Relaxed structures from a DFT study of these cases:
- MoO2Cl2 adsorbed on a full inhibitor layer of tris(dimethylamino)(methyl)silane (bound by SiMe(NMe2)3 + H* → SiC5H15N2* + C2H7N; 1.4 per nm²) on amorphous SiO2 with 4.1 OH per nm²
- the reaction O-[C5H15N2Si]* + MoO2Cl2 → O-MoOCl2(O[C5H15N2Si])* at a full inhibitor layer of tris(dimethylamino)(methyl)silane (bound by SiMe(NMe2)3 + H* → SiC5H15N2* + C2H7N; 1.4 per nm²) on amorphous SiO2 with 4.1 OH per nm²
- the reaction O-H* + MoO2Cl2 → O-MoO2Cl* + HCl at a full inhibitor layer of tris(dimethylamino)(methyl)silane (bound by SiMe(NMe2)3 + H* → SiC5H15N2* + C2H7N; 1.4 per nm²) on amorphous SiO2 with 4.1 OH per nm²
- MoO2Cl2 adsorbed on a full inhibitor layer of tris(dimethylamino)(methyl)silane (bound by SiMe(NMe2)3 + H* → SiC5H15N2* + C2H7N; 1.4 per nm²), less one molecule per cell, on amorphous SiO2 with 4.1 OH per nm²
- the reaction O-H* + MoO2Cl2 → O-MoO2Cl* + HCl at a full inhibitor layer of tris(dimethylamino)(methyl)silane (bound by SiMe(NMe2)3 + H* → SiC5H15N2* + C2H7N; 1.4 per nm²), less one molecule per cell, on amorphous SiO2 with 4.1 OH per nm²
- the reaction O-[C5H15N2Si]* + MoO2Cl2 → O-MoOCl2(O[C5H15N2Si])* at a full inhibitor layer of tris(dimethylamino)(methyl)silane (bound by SiMe(NMe2)3 + H* → SiC5H15N2* + C2H7N; 1.4 per nm²), less one molecule per cell, on amorphous SiO2 with 4.1 OH per nm²

They can include metastable forms and reference structures, such as a clean host or a free molecule. Learned potentials proposed many of the starting structures, and made any amorphous part.

A slab (C10Cl2H40MoN4O62Si31), relaxed in r2SCAN+rVV10 with the first 34 atoms held:
150
Lattice="12.0481 0 0 -0.1842 12.0409 0 0 0 27.5" pbc="T T F"
H 6.495 8.504 6
H 1.397 2.37 6.221
H 5.891 4.253 6.189
H 11.44 11.547 6.235
O 0.269 11.591 6.618
O 0.771 2.226 6.933
O 8.161 3.645 7.092
H 10.633 4.226 7.212
Si 6.606 3.958 7.436
Si 6.571 8.685 7.449
Si 0.771 0.764 7.654
O 7.192 10.182 7.743
H 2.94 4.14 7.884
Si 9.444 3.98 8.027
O 5.941 2.668 8.148
O 7.549 7.546 8.092
O 5.076 8.57 8.086
O 2.237 0.405 8.21
O 6.488 5.182 8.481
O 9.145 0.083 8.704
O 11.695 0.874 8.784
O 9.067 5.368 8.81
O 3.884 10.753 8.875
O 9.703 2.679 8.951
Si 7.654 6.183 8.968
Si 7.948 10.878 9
Si 3.326 0.06 9.347
Si 10.2 1.178 9.301
Si 4.285 9.267 9.312
O 8.806 9.659 9.647
O 2.968 8.441 9.835
O 6.863 11.426 10.101
O 5.329 9.28 10.562
O 2.308 11.819 10.685
Si 3.02 4.285 9.324
O 3.025 5.882 9.442
O 4.47 1.162 9.659
Si 5.364 2.511 9.662
O 4.387 3.743 9.993
O 1.812 3.564 10.133
O 7.329 6.405 10.541
Si 2.864 7.011 10.552
O 6.539 2.611 10.782
O 10.354 1.102 10.907
O 1.415 6.775 11.242
Si 9.175 9.495 11.226
O 11.755 3.263 11.561
O 4.145 7.012 11.562
O 10.626 10.081 11.56
O 9.045 3.19 11.726
Si 1.324 3.29 11.657
O 9.032 7.961 11.658
Si 7.08 11.496 11.711
Si 10.452 2.38 11.91
Si 4.988 8.375 11.905
Si 7.618 2.445 11.978
Si 7.71 7.073 11.959
Si 1.992 0.26 12.137
O 7.95 0.864 12.062
O 8.111 10.333 12.108
O 1.974 1.897 12.216
O 0.308 11.806 12.413
O 6.424 7.943 12.499
O 1.759 4.56 12.601
Si 1.18 6.088 12.693
O 5.809 11.358 12.71
O 4.013 9.203 12.888
Si 11.355 10.64 12.888
O 8.074 6.061 13.159
O 2.737 11.544 13.229
O 11.711 6.062 13.262
O 10.66 1.902 13.432
O 7.125 2.842 13.465
O 0.107 9.352 13.457
O 1.891 7.172 13.692
Si 3.338 10.218 13.952
O 10.329 11.34 13.957
H 5.444 4.906 14.202
Si 1.065 8.42 14.365
Si 5.855 11.399 14.36
Si 10.238 0.81 14.54
H 4.543 3.462 14.665
Si 8.435 6.59 14.673
O 8.605 8.198 14.693
H 7.853 8.812 14.69
H 1.746 1.014 14.799
Si 7.305 1.972 14.846
H 3.754 5.044 14.76
O 6.097 0.882 14.86
O 8.663 1.045 14.868
C 4.705 4.518 14.905
Si 11.452 6.122 14.889
O 2.24 9.428 14.856
O 7.085 10.497 14.936
O 4.506 10.733 14.932
H 7.951 10.921 14.919
O 9.875 5.999 15.116
H 4.748 7.535 15.053
H 1.53 2.716 15.259
O 0.021 7.627 15.388
H 3.078 1.904 15.534
C 1.993 1.77 15.552
O 0.257 5.013 15.643
O 7.329 6.032 15.679
O 11.065 1.029 15.884
O 7.247 2.913 16.129
C 5.012 7.646 16.109
H 6.489 3.586 16.216
H -0.065 4.233 16.223
H 5.566 8.581 16.212
N 5.192 4.657 16.287
Si 6.002 6.176 16.625
H 4.076 7.741 16.663
H 9.559 3.008 16.779
O 0.123 9.917 16.805
H 2.239 11.455 16.783
N 1.558 1.359 16.88
H 4.056 3.105 17.149
H 3.211 4.66 17.067
Si 11.937 1.502 17.185
C 4.187 4.187 17.242
C 2.385 0.298 17.433
N 11.576 3.213 17.399
H 9.978 4.591 17.42
C 10.145 3.519 17.54
O 1.688 7.745 17.505
H 3.412 0.656 17.567
Mo 0.2 8.503 17.722
Cl 10.335 7.283 17.95
H 7.425 4.39 18.168
H 4.508 4.411 18.259
N 6.409 6.227 18.273
H 1.347 3.576 18.393
H 0.208 4.935 18.4
H 1.821 12.024 18.407
H 9.763 3.225 18.526
C 0.295 3.848 18.48
H 11.321 11.526 18.534
C 11.386 0.558 18.675
H 5.505 8.078 18.674
H 10.326 0.752 18.856
C 7.213 5.186 18.882
H 8.173 5.584 19.239
C 6.113 7.323 19.17
H 11.975 3.549 19.47
H 7.034 7.806 19.525
H 11.936 0.845 19.573
H 6.697 4.742 19.745
Cl 0.331 9.251 19.852
H 5.563 6.971 20.053

A slab (C10Cl2H40MoN4O62Si31), relaxed in r2SCAN+rVV10 with the first 34 atoms held:
150
Lattice="12.0481 0 0 -0.1842 12.0409 0 0 0 27.5" pbc="T T F"
H 6.495 8.504 6
H 1.397 2.37 6.221
H 5.891 4.253 6.189
H 11.44 11.547 6.235
O 0.269 11.591 6.618
O 0.771 2.226 6.933
O 8.161 3.645 7.092
H 10.633 4.226 7.212
Si 6.606 3.958 7.436
Si 6.571 8.685 7.449
Si 0.771 0.764 7.654
O 7.192 10.182 7.743
H 2.94 4.14 7.884
Si 9.444 3.98 8.027
O 5.941 2.668 8.148
O 7.549 7.546 8.092
O 5.076 8.57 8.086
O 2.237 0.405 8.21
O 6.488 5.182 8.481
O 9.145 0.083 8.704
O 11.695 0.874 8.784
O 9.067 5.368 8.81
O 3.884 10.753 8.875
O 9.703 2.679 8.951
Si 7.654 6.183 8.968
Si 7.948 10.878 9
Si 3.326 0.06 9.347
Si 10.2 1.178 9.301
Si 4.285 9.267 9.312
O 8.806 9.659 9.647
O 2.968 8.441 9.835
O 6.863 11.426 10.101
O 5.329 9.28 10.562
O 2.308 11.819 10.685
Si 3.015 4.288 9.323
O 3.032 5.885 9.444
O 4.474 1.161 9.661
Si 5.367 2.513 9.669
O 4.378 3.739 9.994
O 1.797 3.577 10.127
O 7.319 6.402 10.543
Si 2.856 7.012 10.554
O 6.526 2.636 10.812
O 10.344 1.09 10.907
O 1.404 6.761 11.235
Si 9.192 9.49 11.216
O 10.665 10.036 11.516
O 11.752 3.246 11.58
O 4.133 7.021 11.572
O 9.022 7.959 11.646
O 9.052 3.18 11.732
Si 1.321 3.288 11.651
Si 7.088 11.485 11.713
Si 10.451 2.356 11.925
Si 4.967 8.393 11.907
Si 7.618 2.455 12.002
Si 7.691 7.09 11.955
Si 1.99 0.266 12.134
O 7.914 0.87 12.073
O 8.153 10.351 12.101
O 1.982 1.9 12.2
O 0.306 11.806 12.375
O 6.405 7.96 12.5
O 1.768 4.551 12.602
Si 1.184 6.078 12.692
O 5.821 11.289 12.705
Si 11.393 10.603 12.839
O 3.977 9.222 12.876
O 8.054 6.105 13.183
O 2.72 11.57 13.25
O 11.725 6.033 13.287
O 10.654 1.856 13.44
O 0.18 9.331 13.394
O 7.191 2.863 13.515
O 1.935 7.151 13.673
O 10.36 11.271 13.911
Si 3.316 10.237 13.957
H 5.475 4.749 14.26
Si 1.099 8.4 14.353
Si 5.854 11.389 14.352
Si 10.257 0.725 14.527
O 8.621 8.313 14.618
H 7.909 8.976 14.625
Si 8.441 6.716 14.657
O 6.094 0.892 14.774
O 8.673 0.933 14.836
H 1.009 2.014 14.82
H 4.547 7.341 14.804
H 2.751 1.701 14.879
Si 7.354 1.92 14.857
H 4.506 3.393 14.877
H 3.81 5.029 14.856
Si 11.444 6.203 14.908
O 2.246 9.422 14.876
O 4.501 10.732 14.925
C 4.725 4.454 14.992
O 7.081 10.509 14.964
O 9.863 6.136 15.139
H 7.832 11.043 15.253
O 0.088 7.628 15.365
C 1.854 1.861 15.491
O 0.149 5.033 15.734
O 7.301 6.219 15.686
O 11.079 0.936 15.878
C 4.679 7.508 15.875
H 11.593 10.116 15.918
H 4.965 8.55 16.027
H 2 2.8 16.05
H 11.65 4.31 16.064
O 7.301 2.793 16.182
H 3.701 7.367 16.34
N 1.632 0.722 16.355
N 5.26 4.69 16.367
H 6.065 4.032 16.454
H 3.688 0.349 16.626
Si 5.97 6.403 16.573
C 11.653 10.468 16.947
Si 0.088 0.255 16.965
C 2.774 0.46 17.218
H 3.337 4.896 17.217
H 4.028 3.262 17.312
Cl 9.717 3.83 17.38
C 4.249 4.325 17.395
H 10.699 10.207 17.412
H 0.388 9.902 17.454
H 2.446 11.575 17.779
Cl 6.848 0.438 17.903
H 2.941 1.264 17.952
H 8.378 6.206 18.021
H 0.688 2.705 18.066
Mo 7.933 2.506 18.153
N 6.351 6.754 18.169
H 4.653 4.534 18.381
N 11.946 0.82 18.559
H 4.401 7.409 18.634
C 7.675 6.594 18.756
C 0.332 2.151 18.938
O 6.834 3.571 18.867
C 5.373 7.274 19.11
H 8.041 7.562 19.116
O 8.878 1.911 19.421
H 11.557 2.722 19.38
H 10.937 11.114 19.392
H 5.693 8.246 19.502
H 7.645 5.896 19.598
C 11.5 0.045 19.702
H 1.151 2.106 19.671
H 5.245 6.591 19.958
H 10.698 0.565 20.232
H 0.095 11.92 20.407

A slab (C10Cl2H40MoN4O62Si31), relaxed in r2SCAN+rVV10 with the first 34 atoms held:
150
Lattice="12.0481 0 0 -0.1842 12.0409 0 0 0 27.5" pbc="T T F"
H 6.495 8.504 6
H 1.397 2.37 6.221
H 5.891 4.253 6.189
H 11.44 11.547 6.235
O 0.269 11.591 6.618
O 0.771 2.226 6.933
O 8.161 3.645 7.092
H 10.633 4.226 7.212
Si 6.606 3.958 7.436
Si 6.571 8.685 7.449
Si 0.771 0.764 7.654
O 7.192 10.182 7.743
H 2.94 4.14 7.884
Si 9.444 3.98 8.027
O 5.941 2.668 8.148
O 7.549 7.546 8.092
O 5.076 8.57 8.086
O 2.237 0.405 8.21
O 6.488 5.182 8.481
O 9.145 0.083 8.704
O 11.695 0.874 8.784
O 9.067 5.368 8.81
O 3.884 10.753 8.875
O 9.703 2.679 8.951
Si 7.654 6.183 8.968
Si 7.948 10.878 9
Si 3.326 0.06 9.347
Si 10.2 1.178 9.301
Si 4.285 9.267 9.312
O 8.806 9.659 9.647
O 2.968 8.441 9.835
O 6.863 11.426 10.101
O 5.329 9.28 10.562
O 2.308 11.819 10.685
Si 3.017 4.284 9.325
O 3.015 5.882 9.445
O 4.469 1.163 9.659
Si 5.363 2.512 9.662
O 4.386 3.745 9.994
O 1.81 3.554 10.13
O 7.33 6.402 10.541
Si 2.863 7.012 10.555
O 6.54 2.617 10.779
O 10.358 1.105 10.906
Si 9.181 9.493 11.223
O 1.417 6.776 11.25
O 11.756 3.266 11.571
O 4.149 7.012 11.558
O 9.037 7.959 11.648
O 10.639 10.067 11.551
O 9.046 3.193 11.731
Si 1.327 3.286 11.657
Si 7.085 11.497 11.712
Si 10.453 2.381 11.911
Si 4.993 8.373 11.906
Si 7.617 2.449 11.976
Si 7.717 7.071 11.957
Si 1.993 0.256 12.142
O 7.952 0.869 12.051
O 8.12 10.336 12.106
O 1.969 1.892 12.22
O 0.312 11.794 12.418
O 6.429 7.94 12.498
O 1.774 4.555 12.597
Si 1.196 6.082 12.701
O 5.819 11.363 12.718
O 4.019 9.206 12.887
Si 11.361 10.623 12.885
O 8.099 6.066 13.156
O 2.74 11.55 13.24
O 11.732 6.043 13.283
O 10.66 1.888 13.429
O 7.111 2.841 13.462
O 0.113 9.337 13.461
O 1.908 7.167 13.697
O 10.32 11.318 13.939
Si 3.344 10.218 13.953
H 5.396 4.899 14.371
Si 1.08 8.414 14.371
Si 5.861 11.405 14.37
Si 10.218 0.786 14.519
Si 8.47 6.602 14.666
O 8.655 8.21 14.675
H 7.908 8.829 14.671
O 8.641 1.018 14.832
Si 7.302 1.971 14.842
O 6.086 0.889 14.875
H 4.572 3.439 14.926
Si 11.477 6.113 14.911
O 2.254 9.421 14.857
O 7.093 10.507 14.948
O 4.513 10.73 14.935
H 1.306 2.147 14.96
H 3.742 5.001 15.035
H 7.946 10.959 14.967
H 2.821 1.25 15.147
C 4.717 4.506 15.13
O 9.898 5.996 15.128
H 4.734 7.544 15.219
O 0.047 7.618 15.401
C 2.089 1.871 15.673
O 0.28 5.015 15.682
O 7.352 6.06 15.664
O 11.014 1.001 15.876
H 2.586 2.798 15.981
O 7.303 2.906 16.129
H -0.024 4.199 16.203
C 5.095 7.689 16.243
H 6.579 3.599 16.278
H 5.67 8.617 16.257
N 5.294 4.692 16.47
Si 6.112 6.222 16.717
N 1.521 1.145 16.798
H 9.595 2.993 16.903
H 4.214 7.82 16.876
O 0.267 9.873 16.856
H 2.844 11.733 16.995
Si 11.935 1.391 17.163
H 4.266 3.138 17.444
N 11.648 3.116 17.405
H 3.385 4.682 17.411
C 4.381 4.225 17.511
H 10.116 4.564 17.503
O 1.754 7.633 17.504
C 2.479 0.42 17.604
C 10.244 3.486 17.626
Mo 0.299 8.444 17.751
Cl 10.393 7.287 17.976
H 3.218 1.088 18.071
H 7.495 4.381 18.245
H 1.496 3.409 18.274
N 6.631 6.296 18.335
C 0.459 3.708 18.439
H 0.406 4.799 18.384
H 1.785 11.914 18.399
H 4.777 4.472 18.496
H 11.313 11.413 18.508
C 11.36 0.444 18.642
H 9.905 3.218 18.637
H 5.931 8.24 18.705
H 10.292 0.625 18.789
C 7.397 5.221 18.935
H 8.408 5.555 19.206
C 6.514 7.458 19.19
H 7.502 7.871 19.437
H 0.16 3.402 19.451
H 11.878 0.739 19.557
H 6.913 4.856 19.853
Cl 0.471 9.162 19.889
H 6.015 7.202 20.135

A slab (C10H40N4O60Si31), relaxed in r2SCAN+rVV10 with the first 34 atoms held:
145
Lattice="12.0481 0 0 -0.1842 12.0409 0 0 0 27.5" pbc="T T F"
H 6.495 8.504 6
H 1.397 2.37 6.221
H 5.891 4.253 6.189
H 11.44 11.547 6.235
O 0.269 11.591 6.618
O 0.771 2.226 6.933
O 8.161 3.645 7.092
H 10.633 4.226 7.212
Si 6.606 3.958 7.436
Si 6.571 8.685 7.449
Si 0.771 0.764 7.654
O 7.192 10.182 7.743
H 2.94 4.14 7.884
Si 9.444 3.98 8.027
O 5.941 2.668 8.148
O 7.549 7.546 8.092
O 5.076 8.57 8.086
O 2.237 0.405 8.21
O 6.488 5.182 8.481
O 9.145 0.083 8.704
O 11.695 0.874 8.784
O 9.067 5.368 8.81
O 3.884 10.753 8.875
O 9.703 2.679 8.951
Si 7.654 6.183 8.968
Si 7.948 10.878 9
Si 3.326 0.06 9.347
Si 10.2 1.178 9.301
Si 4.285 9.267 9.312
O 8.806 9.659 9.647
O 2.968 8.441 9.835
O 6.863 11.426 10.101
O 5.329 9.28 10.562
O 2.308 11.819 10.685
Si 3.024 4.291 9.322
O 3.041 5.889 9.437
O 4.47 1.161 9.659
Si 5.363 2.51 9.661
O 4.386 3.741 9.995
O 1.809 3.58 10.127
O 7.338 6.4 10.546
Si 2.858 7.011 10.552
O 6.54 2.612 10.778
O 10.354 1.105 10.907
O 1.403 6.76 11.224
Si 9.173 9.498 11.227
O 11.76 3.262 11.56
O 4.135 7.018 11.568
O 10.623 10.091 11.552
O 9.048 3.195 11.718
Si 1.329 3.3 11.652
O 9.032 7.966 11.66
Si 7.08 11.499 11.71
Si 10.455 2.384 11.906
Si 4.983 8.377 11.907
Si 7.623 2.447 11.969
Si 7.714 7.073 11.965
Si 1.99 0.271 12.131
O 7.954 0.866 12.057
O 8.107 10.335 12.11
O 1.99 1.908 12.2
O 0.296 11.84 12.391
O 6.419 7.937 12.499
O 1.761 4.565 12.602
Si 1.172 6.092 12.688
O 5.806 11.371 12.707
O 4.016 9.215 12.892
Si 11.366 10.654 12.869
O 8.092 6.077 13.177
O 2.717 11.55 13.237
O 11.71 6.051 13.275
O 10.654 1.91 13.432
O 0.15 9.387 13.427
O 7.131 2.843 13.457
O 1.905 7.19 13.655
Si 3.327 10.225 13.954
O 10.344 11.343 13.953
H 5.482 4.943 14.137
Si 1.067 8.423 14.355
Si 5.845 11.412 14.357
Si 10.235 0.81 14.531
H 4.595 3.475 14.549
H 1.534 1.199 14.654
H 3.781 5.041 14.669
Si 8.446 6.627 14.688
O 8.59 8.237 14.683
H 7.83 8.838 14.669
Si 7.31 1.973 14.836
C 4.738 4.526 14.818
O 6.091 0.895 14.859
O 8.658 1.033 14.858
Si 11.467 6.186 14.91
O 2.238 9.432 14.872
O 7.069 10.508 14.941
O 4.496 10.749 14.932
H 7.936 10.929 14.926
H 4.693 7.52 15.039
H 1.485 2.877 15.223
O 9.886 6.066 15.17
H 2.993 1.954 15.297
C 1.909 1.89 15.419
O 0.043 7.658 15.357
O 0.258 5.06 15.673
O 7.327 6.078 15.69
O 11.048 1.026 15.887
O 7.264 2.921 16.114
C 4.95 7.619 16.098
H 6.503 3.596 16.176
H 11.967 4.284 16.212
N 5.199 4.638 16.21
H 5.474 8.568 16.222
H 2.034 11.44 16.534
Si 5.973 6.163 16.599
H 4.008 7.678 16.648
N 1.579 1.429 16.763
H 9.547 3.022 16.825
H 4.099 3.025 17
H 3.207 4.551 16.959
H 3.447 0.537 17.092
C 4.196 4.106 17.133
C 2.385 0.284 17.163
Si 11.965 1.509 17.153
N 11.568 3.19 17.439
H 9.991 4.586 17.495
C 10.145 3.507 17.594
H 7.41 4.386 18.135
H 2.173 0.009 18.197
H 4.495 4.303 18.163
N 6.33 6.186 18.26
H 1.359 3.565 18.389
H 0.21 4.914 18.428
H 11.525 11.425 18.383
C 0.307 3.827 18.502
C 11.548 0.441 18.607
H 9.761 3.2 18.576
H 5.366 8 18.684
H 10.493 0.565 18.864
C 7.17 5.167 18.858
H 8.116 5.592 19.22
C 5.988 7.253 19.174
H 0.091 0.695 19.489
H -0.033 3.521 19.501
H 6.886 7.757 19.555
H 6.669 4.694 19.713
H 5.434 6.866 20.04

A slab (C10H40N4O60Si31), relaxed in r2SCAN+rVV10 with the first 34 atoms held:
145
Lattice="12.0481 0 0 -0.1842 12.0409 0 0 0 27.5" pbc="T T F"
H 6.495 8.504 6
H 1.397 2.37 6.221
H 5.891 4.253 6.189
H 11.44 11.547 6.235
O 0.269 11.591 6.618
O 0.771 2.226 6.933
O 8.161 3.645 7.092
H 10.633 4.226 7.212
Si 6.606 3.958 7.436
Si 6.571 8.685 7.449
Si 0.771 0.764 7.654
O 7.192 10.182 7.743
H 2.94 4.14 7.884
Si 9.444 3.98 8.027
O 5.941 2.668 8.148
O 7.549 7.546 8.092
O 5.076 8.57 8.086
O 2.237 0.405 8.21
O 6.488 5.182 8.481
O 9.145 0.083 8.704
O 11.695 0.874 8.784
O 9.067 5.368 8.81
O 3.884 10.753 8.875
O 9.703 2.679 8.951
Si 7.654 6.183 8.968
Si 7.948 10.878 9
Si 3.326 0.06 9.347
Si 10.2 1.178 9.301
Si 4.285 9.267 9.312
O 8.806 9.659 9.647
O 2.968 8.441 9.835
O 6.863 11.426 10.101
O 5.329 9.28 10.562
O 2.308 11.819 10.685
Si 3.031 4.29 9.32
O 3.051 5.887 9.436
O 4.472 1.161 9.659
Si 5.367 2.508 9.662
O 4.391 3.74 9.996
O 1.813 3.574 10.115
O 7.344 6.405 10.55
Si 2.856 7.01 10.546
O 6.551 2.614 10.773
O 10.352 1.103 10.903
O 1.395 6.754 11.205
Si 9.172 9.491 11.222
O 11.753 3.278 11.53
O 10.635 10.065 11.514
Si 1.322 3.299 11.635
O 4.127 7.029 11.568
O 9.026 7.965 11.697
Si 7.083 11.498 11.718
O 9.054 3.19 11.751
Si 10.467 2.379 11.903
Si 4.972 8.389 11.913
Si 7.622 2.442 11.974
Si 7.697 7.079 11.974
Si 1.989 0.275 12.131
O 7.962 0.866 12.051
O 8.111 10.328 12.104
O 1.969 1.909 12.196
O 0.3 11.821 12.357
O 6.409 7.944 12.504
O 1.763 4.562 12.585
Si 1.168 6.085 12.668
O 5.825 11.375 12.735
Si 11.371 10.642 12.829
O 4.009 9.233 12.896
O 8.059 6.069 13.191
O 11.708 6.019 13.265
O 2.709 11.576 13.255
O 10.729 1.878 13.406
O 0.135 9.368 13.404
O 7.1 2.832 13.456
O 1.882 7.194 13.634
O 10.337 11.306 13.9
H 4.134 6.281 13.97
Si 3.331 10.25 13.965
H 5.535 5.231 14.227
Si 1.063 8.428 14.339
Si 5.9 11.382 14.395
Si 10.269 0.772 14.493
H 3.911 4.664 14.637
C 4.575 5.54 14.64
H 7.389 9.674 14.609
Si 8.437 6.485 14.721
O 8.733 1.107 14.836
Si 7.353 1.964 14.829
O 8.406 8.127 14.778
O 6.177 0.855 14.946
H 2.996 1.828 14.862
H 1.415 2.627 14.856
Si 11.498 6.152 14.9
O 2.227 9.441 14.86
O 4.5 10.769 14.939
O 7.153 10.55 14.951
O 9.914 6.016 15.174
O 0.02 7.653 15.332
H 9.107 8.554 15.279
C 2.234 2.294 15.496
O 0.296 5.055 15.682
O 7.394 5.801 15.74
O 11.159 0.946 15.809
H 7.359 3.918 15.943
H 2.681 3.191 15.951
N 4.734 6.067 15.982
O 7.317 2.96 16.088
H 0.001 4.221 16.166
H 3.06 7.349 16.188
N 1.763 1.353 16.498
H 2.74 5.645 16.537
H 3.586 0.324 16.635
C 3.489 6.441 16.626
H 6.492 8.65 16.702
Si 6.19 6.199 16.839
H 9.694 2.847 16.934
Si 0.137 1.39 16.991
C 2.845 0.793 17.288
N 11.753 3.059 17.362
H 4.572 3.971 17.392
C 6.56 7.899 17.491
H 10.153 4.408 17.619
C 10.344 3.33 17.661
H 3.652 6.632 17.691
H 3.366 1.564 17.877
H 7.559 7.973 17.93
H 2.472 0.033 17.974
H 1.623 3.466 18.137
N 6.178 5.085 18.134
H 5.812 3.006 18.197
C 5.271 3.959 18.228
H -0.065 11.278 18.197
H 5.844 8.167 18.271
C 11.9 0.268 18.438
C 0.577 3.668 18.373
H 0.436 4.752 18.379
H 10.84 0.277 18.701
H 10.063 2.98 18.664
H 7.778 4.156 19.143
H 7.866 5.922 19.066
H 4.696 3.999 19.164
C 7.183 5.079 19.176
H 0.42 0.565 19.321
H 0.366 3.289 19.383
H 6.727 5.143 20.173

A slab (C10Cl2H40MoN4O62Si31), relaxed in r2SCAN+rVV10 with the first 34 atoms held:
150
Lattice="12.0481 0 0 -0.1842 12.0409 0 0 0 27.5" pbc="T T F"
H 6.495 8.504 6
H 1.397 2.37 6.221
H 5.891 4.253 6.189
H 11.44 11.547 6.235
O 0.269 11.591 6.618
O 0.771 2.226 6.933
O 8.161 3.645 7.092
H 10.633 4.226 7.212
Si 6.606 3.958 7.436
Si 6.571 8.685 7.449
Si 0.771 0.764 7.654
O 7.192 10.182 7.743
H 2.94 4.14 7.884
Si 9.444 3.98 8.027
O 5.941 2.668 8.148
O 7.549 7.546 8.092
O 5.076 8.57 8.086
O 2.237 0.405 8.21
O 6.488 5.182 8.481
O 9.145 0.083 8.704
O 11.695 0.874 8.784
O 9.067 5.368 8.81
O 3.884 10.753 8.875
O 9.703 2.679 8.951
Si 7.654 6.183 8.968
Si 7.948 10.878 9
Si 3.326 0.06 9.347
Si 10.2 1.178 9.301
Si 4.285 9.267 9.312
O 8.806 9.659 9.647
O 2.968 8.441 9.835
O 6.863 11.426 10.101
O 5.329 9.28 10.562
O 2.308 11.819 10.685
Si 3.023 4.297 9.32
O 3.055 5.893 9.444
O 4.473 1.16 9.662
Si 5.357 2.515 9.654
O 4.381 3.742 9.993
O 1.807 3.585 10.116
O 7.32 6.415 10.538
Si 2.853 7.015 10.555
O 6.551 2.649 10.741
O 10.346 1.102 10.904
O 1.39 6.762 11.207
Si 9.212 9.489 11.209
O 11.747 3.283 11.508
O 10.684 10.031 11.502
Si 1.313 3.309 11.636
O 4.125 7.042 11.581
O 9.054 3.208 11.719
O 9.028 7.964 11.681
Si 7.119 11.492 11.731
Si 10.462 2.391 11.892
Si 7.618 2.473 11.938
Si 7.696 7.085 11.948
Si 4.972 8.4 11.919
O 7.931 0.894 12.014
Si 1.986 0.284 12.128
O 8.181 10.351 12.1
O 1.966 1.919 12.195
O 0.303 11.825 12.353
O 6.42 7.959 12.511
O 1.734 4.574 12.589
Si 1.146 6.101 12.674
Si 11.374 10.646 12.832
O 4.031 9.25 12.913
O 5.962 11.287 12.862
O 8.055 6.057 13.146
O 2.711 11.579 13.244
O 11.684 6.055 13.265
O 10.714 1.914 13.4
O 7.08 2.889 13.404
O 0.126 9.389 13.453
O 1.879 7.205 13.63
O 10.312 11.343 13.845
H 4.155 6.094 13.961
Si 3.324 10.261 13.971
H 5.525 4.973 14.106
H 3.874 4.392 14.335
Si 1.062 8.429 14.363
Si 10.229 0.793 14.465
C 4.55 5.235 14.517
H 7.599 8.716 14.536
Si 5.885 11.441 14.506
O 8.661 1.093 14.715
Si 8.375 6.5 14.676
O 8.363 8.159 14.749
Si 7.329 2.024 14.777
O 6.105 0.963 14.906
H 2.86 1.581 14.938
Si 11.455 6.172 14.903
O 2.24 9.435 14.869
H 1.45 2.655 15.031
O 4.47 10.804 14.957
O 9.856 6.132 15.158
O 0.048 7.632 15.359
O 7.03 10.636 15.359
C 2.222 2.154 15.62
O 0.171 4.999 15.649
O 7.304 5.822 15.661
H 9.134 8.963 15.667
O 11.06 0.982 15.807
H 7.382 3.985 15.849
N 4.643 5.5 15.943
O 7.362 3.031 16.022
H 5.636 8.46 16.013
H 2.854 2.93 16.076
H 11.926 4.19 16.197
H 2.991 6.822 16.213
H 2.599 5.106 16.28
C 3.361 5.841 16.546
N 1.637 1.288 16.627
Cl 9.686 9.776 16.641
Si 6.024 6.127 16.708
H 3.309 0.014 16.77
C 6.002 7.98 16.924
Si -0.006 1.394 17.045
H 9.583 2.853 16.967
H 7.016 8.332 17.136
Mo 7.223 10.982 17.288
O 8.195 0.414 17.444
C 2.647 0.601 17.414
N 11.648 3.087 17.373
H 10.043 4.44 17.598
H 3.449 5.866 17.636
O 5.615 11.324 17.637
C 10.235 3.364 17.672
H 5.093 3.675 17.722
H 5.352 8.282 17.747
H 3.282 1.311 17.965
H 2.006 11.965 18.133
H 1.513 3.478 18.167
N 6.23 5.366 18.207
H 11.717 11.313 18.303
C 0.468 3.695 18.391
H 0.336 4.78 18.387
C 11.641 0.315 18.493
C 5.727 4.041 18.529
H 10.565 0.354 18.682
H 9.961 3.04 18.684
H 6.544 3.323 18.664
H 7.45 6.905 18.975
C 7.097 5.906 19.237
Cl 7.755 9.895 19.256
H 0.109 0.629 19.402
H 0.239 3.327 19.399
H 7.975 5.267 19.394
H 5.141 4.074 19.457
H 6.566 5.982 20.194
